Relaxed structures: P-62m Pd2Ge(10-10) on P-3m1 Sc2C(01-11)

2 cells of Pd2Ge(10-10) on 2 of Sc2C(01-11), with [0001] along [2-1-10]; the film is strained by −4.7% and −5.0% in the plane and +6.8% along its normal. The learned potential PET-MAD placed the film on the substrate, for up to three pairs of terminations. DFT then relaxed up to 6 Å on each side of the interface, with the rest of the substrate held and the rest of the film rigid, and the same atoms of each slab alone.

The interface (10 C, 12 Ge, 24 Pd and 20 Sc atoms), relaxed in r2SCAN+rVV10:
66
Lattice="3.3222 0 0 0 12.6719 0 0 0 36" pbc="T T F"
Sc 3.319 0.495 6.518
Sc 1.658 6.831 6.518
C 3.317 5.435 6.792
C 1.655 11.771 6.792
Sc 1.658 3.886 6.978
Sc 3.319 10.222 6.978
Sc 0.002 5.516 9.02
Sc 1.663 11.851 9.02
C 1.66 3.956 9.222
C 3.321 10.292 9.222
Sc 3.321 2.425 9.484
Sc 1.66 8.761 9.484
Sc 1.661 4.149 11.471
Sc 0 10.485 11.471
C 0 2.613 11.765
C 1.661 8.949 11.765
Sc 1.661 1.078 12.059
Sc 0 7.413 12.059
Sc 3.176 2.749 14.054
Sc 1.804 9.085 14.055
C 1.44 1.226 14.281
C 0.216 7.562 14.282
Sc 1.906 6.021 14.54
Sc 3.071 12.356 14.54
Sc 1.277 1.276 16.645
Sc 0.374 7.612 16.646
C 2.076 6.065 16.665
C 2.896 12.402 16.665
Sc 0.442 4.608 17.099
Sc 1.208 10.944 17.099
Pd 2.665 0.007 18.781
Pd 2.3 6.342 18.781
Ge 2.507 2.514 18.953
Ge 2.453 8.848 18.951
Pd 0.8 4.235 19.715
Pd 0.837 10.569 19.713
Pd 0.893 1.301 20.726
Pd 0.745 7.637 20.725
Ge 2.445 5.733 21.24
Ge 2.515 12.069 21.239
Pd 2.494 3.325 21.698
Pd 2.465 9.66 21.697
Pd 2.487 0.814 23.268
Ge 0.827 2.548 23.329
Pd 2.471 7.15 23.268
Ge 0.809 8.884 23.329
Pd 0.816 4.989 23.357
Pd 0.821 11.324 23.356
Pd 2.479 3.321 25.013
Pd 2.479 9.657 25.013
Ge 2.48 5.692 25.368
Ge 2.48 12.028 25.368
Pd 0.818 1.194 25.708
Pd 0.818 7.53 25.708
Pd 0.819 4.415 27.051
Pd 0.819 10.751 27.051
Ge 2.481 2.562 27.417
Ge 2.481 8.898 27.417
Pd 2.479 0.161 27.803
Pd 2.479 6.497 27.803
Pd 0.817 1.966 29.189
Pd 0.817 8.302 29.189
Pd 2.478 4.156 29.454
Pd 2.478 10.492 29.454
Ge 0.819 5.899 29.594
Ge 0.819 12.235 29.594

The strained slab of P-62m Pd2Ge(10-10) alone (12 Ge and 24 Pd atoms), relaxed in r2SCAN+rVV10:
36
Lattice="3.3222 0 0 0 12.6719 0 0 0 24" pbc="T T F"
Pd 2.472 0.119 6.656
Pd 2.473 6.455 6.66
Ge 2.474 2.502 6.995
Ge 2.474 8.838 6.998
Pd 0.812 4.318 7.359
Pd 0.812 10.655 7.36
Pd 0.812 1.251 8.665
Pd 0.812 7.586 8.669
Ge 2.473 5.694 8.978
Ge 2.472 12.032 8.975
Pd 2.474 3.34 9.441
Pd 2.474 9.679 9.442
Pd 2.474 0.754 11.055
Ge 0.813 2.5 11.076
Pd 0.813 4.942 11.121
Pd 2.474 7.091 11.058
Ge 0.813 8.836 11.076
Pd 0.813 11.278 11.126
Pd 2.475 3.271 12.768
Pd 2.475 9.607 12.768
Ge 2.475 5.642 13.124
Ge 2.475 11.978 13.124
Pd 0.814 1.144 13.463
Pd 0.814 7.48 13.463
Pd 0.814 4.365 14.806
Pd 0.814 10.701 14.806
Ge 2.476 2.512 15.172
Ge 2.476 8.848 15.172
Pd 2.475 0.111 15.558
Pd 2.475 6.447 15.558
Pd 0.812 1.916 16.944
Pd 0.812 8.252 16.944
Pd 2.473 4.106 17.21
Pd 2.473 10.442 17.21
Ge 0.814 5.849 17.349
Ge 0.814 12.185 17.349

The interface (10 C, 12 Ge, 24 Pd and 20 Sc atoms), relaxed in r2SCAN+rVV10:
66
Lattice="3.3222 0 0 0 12.6719 0 0 0 38.4" pbc="T T F"
Sc 3.319 0.495 7.572
Sc 1.658 6.831 7.572
C 3.317 5.435 7.847
C 1.655 11.771 7.847
Sc 1.658 3.886 8.033
Sc 3.319 10.222 8.033
Sc 0.002 5.516 10.075
Sc 1.663 11.851 10.075
C 1.66 3.956 10.277
C 3.321 10.292 10.277
Sc 3.321 2.425 10.539
Sc 1.66 8.761 10.539
Sc 1.661 4.149 12.526
Sc 0 10.485 12.526
C 0 2.613 12.82
C 1.661 8.949 12.82
Sc 1.661 1.078 13.114
Sc 0 7.413 13.114
Sc 3.285 2.843 15.067
Sc 1.703 9.18 15.064
C 1.602 1.329 15.354
C 0.066 7.667 15.352
Sc 1.746 6.124 15.723
Sc 3.246 12.46 15.725
Sc 0.162 7.912 17.647
Sc 1.516 1.571 17.653
C 3.199 0.045 17.884
C 1.802 6.382 17.878
Sc 0.069 4.936 18.432
Sc 1.601 11.269 18.428
Pd 2.931 0.878 19.909
Pd 2.058 7.246 19.883
Ge 1.319 2.8 20.256
Ge 0.349 9.151 20.274
Pd 0.812 5.087 20.944
Pd 0.963 11.426 20.958
Pd 0.947 1.467 22.346
Pd 0.833 7.801 22.359
Ge 2.501 6.071 22.511
Ge 2.599 12.412 22.52
Pd 2.562 3.599 22.676
Pd 2.542 9.937 22.672
Pd 0.868 5.335 24.21
Pd 0.915 11.669 24.212
Ge 0.907 2.933 24.522
Ge 0.877 9.267 24.525
Pd 2.57 1.112 24.901
Pd 2.536 7.444 24.907
Pd 2.553 4.206 26.216
Pd 2.553 10.542 26.216
Ge 0.892 6.095 26.599
Ge 0.892 12.431 26.599
Pd 0.891 2.109 27.003
Pd 0.891 8.445 27.003
Pd 0.889 4.624 28.563
Pd 0.889 10.96 28.563
Ge 2.551 2.881 28.73
Ge 2.551 9.217 28.73
Pd 2.55 0.476 28.775
Pd 2.55 6.812 28.775
Pd 0.891 2.195 30.441
Pd 0.891 8.53 30.441
Ge 0.888 6.145 30.675
Ge 0.888 12.481 30.675
Pd 2.548 4.401 30.89
Pd 2.548 10.737 30.89

The strained slab of P-62m Pd2Ge(10-10) alone (12 Ge and 24 Pd atoms), relaxed in r2SCAN+rVV10:
36
Lattice="3.3222 0 0 0 12.6719 0 0 0 24" pbc="T T F"
Pd 2.564 1.346 6.749
Pd 2.563 7.682 6.749
Ge 0.902 3.09 6.803
Ge 0.902 9.426 6.803
Pd 0.902 5.461 7.095
Pd 0.902 11.797 7.095
Pd 2.563 3.713 8.717
Pd 2.563 10.049 8.717
Ge 2.564 6.129 8.826
Ge 2.564 12.465 8.826
Pd 0.902 1.554 9.056
Pd 0.902 7.89 9.056
Pd 0.903 5.295 10.532
Pd 0.903 11.631 10.532
Ge 0.903 2.962 11.022
Ge 0.903 9.298 11.022
Pd 2.564 1.028 11.399
Pd 2.564 7.364 11.399
Pd 2.564 4.253 12.626
Pd 2.564 10.589 12.626
Ge 0.904 6.141 13.009
Ge 0.904 12.477 13.009
Pd 0.902 2.156 13.412
Pd 0.902 8.492 13.412
Pd 0.9 4.671 14.973
Pd 0.9 11.007 14.973
Ge 2.563 2.928 15.14
Ge 2.563 9.264 15.14
Pd 2.562 0.522 15.185
Pd 2.562 6.858 15.185
Pd 0.902 2.241 16.851
Pd 0.902 8.577 16.851
Ge 0.9 6.192 17.084
Ge 0.9 12.528 17.084
Pd 2.56 4.448 17.3
Pd 2.56 10.784 17.3

The interface (10 C, 12 Ge, 24 Pd and 20 Sc atoms), relaxed in r2SCAN+rVV10:
66
Lattice="3.3222 0 0 0 12.6719 0 0 0 38.4" pbc="T T F"
Sc 3.319 0.495 7.611
Sc 1.658 6.831 7.611
C 3.317 5.435 7.886
C 1.655 11.771 7.886
Sc 1.658 3.886 8.071
Sc 3.319 10.222 8.071
Sc 0.002 5.516 10.114
Sc 1.663 11.851 10.114
C 1.66 3.956 10.316
C 3.321 10.292 10.316
Sc 3.321 2.425 10.578
Sc 1.66 8.761 10.578
Sc 1.661 4.149 12.565
Sc 0 10.485 12.565
C 0 2.613 12.858
C 1.661 8.949 12.858
Sc 1.661 1.078 13.152
Sc 0 7.413 13.152
Sc 0.126 2.759 15.144
Sc 1.537 9.095 15.144
C 1.85 1.243 15.372
C 3.136 7.579 15.372
Sc 1.45 6.049 15.646
Sc 0.215 12.384 15.647
Sc 2.004 1.322 17.748
Sc 2.985 7.658 17.749
C 1.323 6.099 17.782
C 0.343 12.435 17.782
Sc 3.012 4.64 18.119
Sc 1.975 10.976 18.119
Pd 0.603 0.081 19.912
Ge 0.708 2.512 19.944
Pd 1.067 6.415 19.912
Ge 0.965 8.846 19.944
Pd 2.399 4.176 20.6
Pd 2.597 10.511 20.598
Pd 2.38 1.668 21.765
Pd 2.615 8.004 21.764
Ge 2.469 5.744 22.433
Ge 2.526 12.079 22.432
Pd 0.777 3.739 22.836
Pd 0.897 10.075 22.835
Pd 0.813 0.749 24.006
Pd 0.861 7.085 24.006
Ge 2.46 2.574 24.394
Ge 2.536 8.91 24.394
Pd 2.493 4.965 24.796
Pd 2.504 11.301 24.796
Pd 0.836 3.313 26.434
Pd 0.836 9.648 26.434
Pd 2.498 1.151 26.481
Ge 0.838 5.753 26.451
Pd 2.498 7.487 26.481
Ge 0.838 12.089 26.451
Pd 2.497 4.939 28.11
Pd 2.497 11.275 28.11
Ge 2.504 2.578 28.554
Ge 2.504 8.913 28.554
Pd 0.838 0.702 28.847
Pd 0.838 7.038 28.847
Pd 0.838 3.985 30.176
Pd 0.838 10.321 30.176
Ge 2.501 5.806 30.529
Ge 2.501 12.142 30.529
Pd 2.497 1.845 30.888
Pd 2.497 8.181 30.888

The strained slab of P-62m Pd2Ge(10-10) alone (12 Ge and 24 Pd atoms), relaxed in r2SCAN+rVV10:
36
Lattice="3.3222 0 0 0 12.6719 0 0 0 24" pbc="T T F"
Ge 0.839 2.373 6.625
Ge 0.839 8.709 6.625
Pd 2.5 4.133 6.789
Pd 2.5 10.469 6.789
Pd 0.839 6.318 7.055
Pd 0.839 12.654 7.055
Pd 2.5 1.752 8.432
Pd 2.5 8.088 8.432
Ge 2.5 5.682 8.834
Ge 2.5 12.018 8.833
Pd 0.839 3.803 9.198
Pd 0.839 10.139 9.198
Pd 0.839 0.725 10.521
Pd 0.839 7.061 10.521
Ge 2.5 2.569 10.883
Ge 2.5 8.905 10.883
Pd 2.5 4.939 11.236
Pd 2.5 11.275 11.236
Pd 2.499 1.118 12.946
Pd 0.838 3.28 12.898
Ge 0.839 5.72 12.915
Pd 2.499 7.454 12.946
Pd 0.838 9.615 12.898
Ge 0.839 12.056 12.915
Pd 2.499 4.906 14.574
Pd 2.499 11.242 14.574
Ge 2.506 2.545 15.019
Ge 2.506 8.88 15.019
Pd 0.84 0.669 15.311
Pd 0.84 7.005 15.311
Pd 0.84 3.952 16.641
Pd 0.84 10.288 16.641
Ge 2.502 5.773 16.994
Ge 2.502 12.109 16.994
Pd 2.498 1.812 17.352
Pd 2.498 8.148 17.352
